Relaxed surfaces of MgCdGe2P4 (I-4)

Miller indices refer to the conventional cell with roughly a = 5.7 Å, c = 10.7 Å. A slab's termination, or an adsorbate's site, needn't be the most stable one. Unless it was free, the lattice is the bulk crystal's, which may come from another functional.

A (110) slab (3 Cd, 6 Ge, 3 Mg and 12 P atoms), relaxed in r2SCAN+rVV10 with the first 8 atoms held:
24
Lattice="6.7104 0 0 -1.792 6.4667 0 0 0 24.7932" pbc="T T F"
P -0.829 5.557 11.252
Cd 3.355 0 11.369
Ge -0.896 3.233 11.369
P 3.593 2.548 11.486
P 0.252 2.507 13.26
Mg 0 0 13.4
Ge 2.459 3.233 13.4
P 2.569 5.554 13.541
P 3.312 2.398 6.907
P -0.75 5.944 7.309
Cd 5.504 3.419 7.66
Ge 3.136 0.38 7.756
Mg 2.492 3.156 9.239
P 2.713 5.687 9.17
Ge 4.916 6.464 9.319
P 0.134 2.312 9.51
P 3.431 2.319 15.295
Cd -0.853 3.142 15.524
Ge 1.547 6.459 15.452
P -0.672 5.719 15.583
Ge 6.48 0.416 17.036
Mg 2.208 3.406 17.189
P 2.606 5.945 17.451
P -0.002 2.423 17.906

A (100) slab (8 Cd, 16 Ge, 8 Mg and 32 P atoms), relaxed in r2SCAN+rVV10:
64
Lattice="10.6821 0 0 0 11.4898 0 0 0 25.9033" pbc="T T F"
P 4.793 3.689 7.236
P 8.515 4.778 7.222
P 6.186 1.968 7.428
P 7.144 6.513 7.381
Ge 8.281 8.597 8.342
Ge 5.157 11.368 8.572
Ge 7.772 3.132 8.823
Ge 5.542 5.434 8.779
Mg 10.256 5.54 8.825
Cd 3.043 3.04 8.901
Cd 3.395 9.291 8.867
Mg 9.679 10.792 9.135
P 6.833 10.07 9.69
P 9.329 1.706 9.903
P 4.105 6.988 9.884
P 9.406 7.455 10.084
P 4 1.124 10.182
P 1.322 4.345 10.165
P 1.26 10.079 10.216
P 6.647 4.298 10.416
Ge 2.71 5.812 11.409
Mg 5.55 8.654 11.375
Cd 7.938 0.052 11.511
Ge 10.661 2.888 11.454
Cd 8.199 5.866 11.629
Ge 0.066 8.578 11.557
Ge 2.589 11.48 11.56
Mg 5.158 2.777 11.653
P 1.252 1.45 12.75
P 1.371 7.113 12.762
P 9.296 9.822 12.949
P 4.104 10.207 12.869
P 9.445 4.156 13.035
P 3.955 4.54 12.955
P 6.712 7.249 13.141
P 6.593 1.422 13.154
Mg 10.499 0.095 14.25
Ge 7.93 2.883 14.343
Ge 5.407 5.784 14.346
Cd 2.858 8.497 14.274
Cd 2.597 2.82 14.393
Ge 5.32 11.475 14.449
Mg 0.209 5.709 14.529
Ge 8.051 8.551 14.494
P 1.306 10.065 15.487
P 9.341 1.749 15.721
P 6.601 4.283 15.687
P 6.663 10.017 15.738
P 4.065 6.907 15.819
P 3.988 1.166 16.001
P 9.446 7.375 16.019
P 1.492 4.292 16.214
Mg 4.338 3.57 16.768
Cd 8.736 5.071 17.036
Cd 8.384 11.322 17.002
Mg 4.915 8.823 17.079
Ge 0.201 8.929 17.125
Ge 2.431 11.231 17.081
Ge 10.498 2.995 17.331
Ge 2.94 5.765 17.562
P 0.845 0.904 18.475
P 1.803 7.849 18.522
P 3.174 9.584 18.682
P 10.134 10.673 18.668

A (102) slab (6 Cd, 12 Ge, 6 Mg and 24 P atoms), relaxed in r2SCAN+rVV10 with the first 16 atoms held:
48
Lattice="5.7449 0 0 0 15.6883 0 0 0 24.4073" pbc="T T F"
P 1.453 3.615 11.102
Mg 2.872 1.533 11.239
Ge 2.872 5.455 11.239
Ge 2.872 9.377 11.239
Cd 2.872 13.299 11.239
P 1.254 15.285 11.24
P 1.618 7.416 11.263
P 1.419 11.193 11.35
P 4.325 9.356 13.058
Cd 0 3.351 13.195
P 4.127 5.337 13.196
Mg 0 7.273 13.195
Ge 0 11.196 13.195
P 4.491 13.156 13.219
Ge 0 15.118 13.195
P 4.292 1.245 13.306
P 1.336 7.892 6.926
P 0.985 3.767 7.092
P 1.579 11.591 7.129
P 1.302 15.29 7.347
Mg 2.451 5.706 7.612
Cd 2.519 1.873 7.687
Ge 2.459 9.57 7.767
Ge 2.552 13.483 7.937
Ge 0.07 3.652 9.173
Cd 0.059 7.519 9.201
Mg 0.046 11.426 9.203
P 4.418 13.527 9.181
P 4.478 1.707 9.292
P 4.153 9.527 9.313
Ge 5.738 15.467 9.273
P 4.295 5.449 9.355
P 1.474 15.097 15.029
P 1.284 11.084 15.133
P 1.595 3.177 15.202
Ge 2.861 5.101 15.156
P 1.484 7.012 15.234
Cd 2.899 9.113 15.192
Ge 2.947 1.244 15.254
Mg 2.934 13.043 15.276
Ge 5.414 7.074 16.554
Ge 5.326 10.977 16.666
Mg 5.383 3.038 16.785
Cd 5.329 14.867 16.751
P 4.155 5.265 17.094
P 3.864 1.148 17.332
P 4.432 8.968 17.343
P 4.208 12.666 17.488

A (001) slab (6 Cd, 12 Ge, 6 Mg and 24 P atoms), relaxed in r2SCAN+rVV10 with the first 20 atoms held:
48
Lattice="5.7449 0 0 0 11.4898 0 0 0 30.4032" pbc="T T F"
P 4.325 1.618 12.531
P 1.419 4.127 12.531
P 4.325 7.363 12.531
P 1.419 9.871 12.531
Cd 2.872 0 13.884
Ge 0 2.872 13.884
Cd 2.872 5.745 13.884
Ge 0 8.617 13.884
P 1.254 1.453 15.237
P 4.491 4.292 15.237
P 1.254 7.198 15.237
P 4.491 10.037 15.237
Ge 0 0 16.555
Mg 2.872 2.872 16.555
Ge 0 5.745 16.555
Mg 2.872 8.617 16.555
P 4.292 1.254 17.872
P 1.453 4.491 17.872
P 4.292 6.999 17.872
P 1.453 10.236 17.872
P 4.824 0.707 7.109
P 0.875 10.872 7.089
Ge 2.843 0.036 8.46
Cd 5.424 2.578 8.686
Ge 2.143 5.158 8.718
Cd 0.25 9.028 8.677
P 1.662 7.179 9.721
P 1.673 1.494 9.895
P 4.07 4.392 9.871
P 4.008 10.055 9.89
Mg 5.738 0.004 11.155
Ge 2.898 2.892 11.239
Mg 5.74 5.776 11.172
Ge 2.854 8.584 11.221
Ge 2.868 0.012 19.23
Ge 2.887 5.745 19.203
Cd 5.721 2.853 19.254
Cd 5.731 8.617 19.273
P 4.029 4.255 20.599
P 1.645 7.096 20.573
P 4.015 10.065 20.605
P 1.609 1.354 20.721
Ge 2.029 3.454 21.572
Mg 5.496 5.983 21.821
Mg 0.234 10.991 21.833
Ge 2.842 8.547 22
P 4.825 7.873 23.322
P 0.884 9.163 23.382

A (103) slab (8 Cd, 16 Ge, 8 Mg and 32 P atoms), relaxed in r2SCAN+rVV10 with the first 24 atoms held:
64
Lattice="5.7449 0 0 0 20.2767 0 0 0 26.4861" pbc="T T F"
Cd 0 6.662 11.327
Cd 2.872 16.801 11.327
P 4.127 8.61 11.712
P 1.254 18.748 11.712
Mg 2.872 0.372 12.084
Mg 0 10.511 12.084
P 1.453 2.442 12.351
P 4.325 12.58 12.351
Ge 2.872 4.221 12.841
Ge 0 14.359 12.841
P 1.618 6.14 13.243
P 4.491 16.278 13.243
Ge 2.872 8.069 13.597
Ge 0 18.207 13.597
P 1.419 9.829 14.056
P 4.292 19.967 14.056
Cd 0 1.779 14.354
Cd 2.872 11.917 14.354
P 4.127 3.727 14.739
P 1.254 13.865 14.739
Mg 0 5.628 15.111
Mg 2.872 15.766 15.111
P 4.325 7.697 15.378
P 1.453 17.836 15.378
P 5.215 4.944 7.512
P 4.327 9.053 7.877
P 1.267 19.513 7.925
Ge 5.592 7.134 8.252
P 3.93 13.382 8.414
Ge 2.207 17.419 8.381
Cd 2.437 1.35 8.577
P 0.949 3.67 8.603
Cd 5.408 11.335 8.605
Mg 3.047 5.027 8.932
Mg 5.543 15.15 9.155
P 4.336 17.424 9.234
P 1.738 7.133 9.441
Ge 2.931 9.082 9.775
Ge 5.664 19.286 9.789
P 4.432 0.984 10.18
P 1.65 10.979 10.165
Ge 2.971 12.936 10.447
Ge 5.729 2.905 10.605
P 1.45 14.675 11.01
P 4.259 4.599 11.063
Ge 2.867 19.556 15.86
Ge 0.067 9.488 15.974
P 1.55 1.163 16.323
P 4.497 11.435 16.328
Ge 2.81 3.132 16.657
Ge 0.049 13.339 16.655
P 4.546 15.264 16.983
P 1.427 4.954 17.187
Cd 2.544 7.299 17.165
Cd 0.113 17.407 17.47
Mg 5.319 0.718 17.888
Mg 2.517 11.124 17.857
P 3.766 18.81 17.943
P 1.024 9.107 18.017
Ge 5.082 4.955 18.118
Ge 2.712 15.256 18.249
P 4.188 2.829 18.475
P 1.419 13.361 18.576
P 2.307 17.442 18.962

A (116) slab (7 Cd, 14 Ge, 7 Mg and 28 P atoms), relaxed in r2SCAN+rVV10 with the first 24 atoms held:
56
Lattice="8.1245 0 0 0 13.3058 0 0 0 24.6442" pbc="T T F"
Mg 0 5.865 10.451
Ge 4.062 5.865 10.451
Cd 2.031 12.517 10.451
Ge 6.093 12.517 10.451
P 1.914 1.744 10.819
P 0.141 8.361 10.796
P 6.21 1.486 10.932
P 3.922 8.147 10.89
Ge 0 2.144 12.082
Mg 4.062 2.144 12.082
Ge 2.031 8.797 12.082
Cd 6.093 8.797 12.082
P 4.203 4.64 12.426
P 5.976 11.329 12.449
P 7.984 4.426 12.52
P 2.148 11.072 12.562
Cd 2.031 5.076 13.713
Ge 6.093 5.076 13.713
Mg 0 11.729 13.713
Ge 4.062 11.729 13.713
P 0.141 0.92 14.057
P 1.914 7.609 14.08
P 3.922 0.705 14.151
P 6.21 7.351 14.193
P 0.211 2.715 7.256
P 1.821 9.409 7.283
P 3.885 2.406 7.455
P 6.228 9.014 7.522
Ge 4.919 0.449 7.6
Mg 7.668 0.369 7.554
Ge 5.223 7.039 7.581
Cd 2.384 7.041 7.679
Ge 1.949 2.82 8.713
Cd 6.206 3.01 8.669
Ge 0.058 9.506 8.732
Mg 3.949 9.677 8.661
P 5.978 5.521 9.22
P 4.196 12.178 9.183
P 2.139 5.128 9.317
P 7.997 11.823 9.259
Cd 6.083 1.379 15.347
Ge 1.963 1.2 15.385
Ge 0.067 7.837 15.385
Mg 4.052 8.034 15.4
P 5.781 3.954 15.803
P 0.098 10.149 15.802
P 4.377 10.585 15.794
P 1.905 3.486 15.861
Ge 3.67 4.736 16.438
Ge 6.471 11.355 16.496
Mg 8.012 4.686 16.746
Cd 2.159 11.385 16.713
P 7.082 0.038 17.398
P 3.041 6.704 17.384
P 0.844 6.869 17.437
P 1.163 0.248 17.465

A (105) slab (6 Cd, 12 Ge, 6 Mg and 24 P atoms), relaxed in r2SCAN+rVV10 with the first 19 atoms held:
48
Lattice="5.7449 0 0 -2.8725 15.3232 0 0 0 26.7925" pbc="T T F"
P 1.618 9.979 11.195
Cd 0 5.485 11.423
P 1.453 1.145 11.593
Ge 2.872 11.8 11.923
P 4.127 7.318 12.184
Ge 2.872 2.793 12.424
P 1.419 13.435 12.721
Mg 0 9.108 12.924
P 1.618 4.595 13.197
Cd 0 0.1 13.425
P -1.419 11.084 13.595
Ge 2.872 6.416 13.926
P 4.127 1.934 14.187
Ge 0 12.731 14.426
P 1.419 8.05 14.723
Mg 0 3.723 14.927
P -1.254 14.533 15.2
Cd 2.872 10.039 15.428
P 4.325 5.699 15.598
P -0.742 4.731 7.522
P 0.708 3.17 7.988
P -1.463 8.678 8.549
Ge -0.254 6.692 8.582
Mg 2.833 4.264 8.783
Ge 2.07 13.239 8.93
P 4.468 0.111 8.972
Cd -0.239 10.69 9.584
P 1.694 6.39 9.665
Ge -0.031 1.91 9.878
P -1.68 12.738 10.164
Ge 2.915 8.204 10.394
P 4.256 3.498 10.759
Mg 0.01 14.53 10.81
Ge 2.868 1.067 15.902
P 1.203 11.854 16.132
Ge 0.072 7.323 16.514
P 1.377 2.643 16.811
Mg 2.803 13.585 16.847
P -1.189 9.135 17.216
Cd 2.533 5.068 17.279
P 4.16 0.259 17.723
Ge 0.093 10.956 17.948
Ge 0.462 1.105 18.275
P 1.002 6.597 18.491
Mg 2.531 8.623 18.634
P -1.892 12.127 18.697
Cd -0.711 14.384 18.93
P 2.085 11.037 19.537

A (211) slab (5 Cd, 10 Ge, 5 Mg and 20 P atoms), relaxed in r2SCAN+rVV10 with the first 14 atoms held:
40
Lattice="6.7104 0 0 -0.6672 10.5163 0 0 0 26.4023" pbc="T T F"
P 1.902 2.309 11.16
Ge 2.688 8.162 11.561
P 0.467 8.84 11.718
Ge 1.792 4.396 12.186
P 6.295 5.011 12.596
Cd 0.896 0.629 12.81
P 5.215 1.422 13.27
Mg 6.043 7.378 13.435
P 3.694 8.274 13.658
Ge 5.147 3.611 14.059
P 2.926 4.288 14.216
Ge 3.584 10.36 14.684
P 2.044 0.459 15.094
Cd 2.688 6.593 15.308
Ge 4.337 3.804 7.301
P 2.028 3.58 7.461
P 0.683 0.109 8.07
P 6.002 6.961 8.363
Cd 2.32 10.002 8.49
Mg 1.437 5.751 8.596
Ge 0.875 2.292 9.021
P 5.329 2.87 9.214
Ge 6.136 8.868 9.585
Cd 5.255 5.311 10.191
P 3.969 9.585 10.236
P 2.796 5.97 10.769
Mg 4.262 1.498 10.954
P 0.317 7.407 15.599
Mg 1.832 2.828 16.005
P 6.205 3.763 16.178
Ge 0.271 9.446 16.627
P 4.736 10.358 16.771
Ge 6.147 5.909 17.057
Cd 4.7 2.259 17.511
P 4.014 6.589 17.571
Mg 3.27 8.87 18.128
Ge 2.53 5.124 18.367
P 2.491 2.923 18.535
P 0.882 8.682 18.864
P 0.675 6.459 19.007

A (121) slab (10 Cd, 20 Ge, 10 Mg and 40 P atoms), relaxed in r2SCAN+rVV10 with the first 30 atoms held:
80
Lattice="10.5374 0 0 -0.8497 13.3938 0 0 0 26.8698" pbc="T T F"
Cd 0.571 3.398 11.31
Cd 0.146 10.095 11.31
P 5.207 2.236 11.452
P 4.783 8.933 11.452
Mg 4.273 4.531 11.934
Mg 3.848 11.228 11.934
P 8.703 3.484 12.186
P 8.278 10.181 12.186
Ge 7.976 5.664 12.559
Ge 7.551 12.36 12.559
P 2.004 4.639 13.032
P 1.579 11.336 13.032
Ge 1.566 0.099 13.183
Ge 1.141 6.796 13.183
P 5.878 5.598 13.564
P 5.453 12.295 13.564
Cd 5.269 1.232 13.808
Cd 4.844 7.929 13.808
P 9.906 0.07 13.95
P 9.481 6.767 13.95
Mg 8.971 2.365 14.432
Mg 8.547 9.062 14.432
P 2.863 1.318 14.684
P 2.438 8.015 14.684
Ge 2.137 3.497 15.057
Ge 1.712 10.194 15.057
P 6.702 2.473 15.53
P 6.277 9.17 15.53
Ge 5.839 4.63 15.681
Ge 5.414 11.327 15.681
P 0.437 8.298 7.468
P 2.492 8.943 7.918
Ge 2.224 11.381 7.862
P 2.972 1.969 8.058
P 7.19 9.694 8.419
Ge 9.531 9.839 8.367
Ge 9.677 2.683 8.513
P 7.407 3.008 8.493
Ge 2.54 4.008 8.8
P 0.343 4.588 8.763
P 0.205 11.541 9.108
Cd 6.111 11.922 9.143
Cd 6.41 5.208 9.198
Mg 0.164 0.41 9.391
Mg -0.397 6.885 9.409
P 3.944 5.636 9.621
P 3.653 12.24 9.628
Ge 3.842 1.05 10.002
Ge 3.18 7.9 9.997
P 8.394 0.122 10.539
P 7.86 6.817 10.52
Ge 6.971 8.977 10.648
Ge 7.375 2.214 10.691
P 1.775 1.127 11.134
P 1.169 7.766 11.122
P -0.371 10.08 16.126
P 0.126 3.454 16.23
Cd 9.55 5.786 16.168
Cd 9.013 12.463 16.205
P 3.632 4.703 16.367
P 3.153 11.431 16.389
Mg 2.848 0.199 17.135
Mg 2.653 6.929 17.068
P 7.139 5.777 17.244
P 6.586 12.544 17.235
Ge 6.533 1.309 17.609
Ge 6.314 7.967 17.587
Ge 9.804 8.495 17.766
Cd 3.486 3.059 18.241
Cd 3.66 9.828 18.158
P 0.849 3.344 18.337
P 0.372 6.653 18.266
P -0.251 12.856 18.469
Ge 10.149 1.443 18.586
Mg 9.049 4.628 18.706
P 4.609 0.989 18.814
P 4.396 7.667 18.85
Mg 8.185 11.327 18.75
P 7.96 8.856 19.041
P 8.129 2.243 19.08
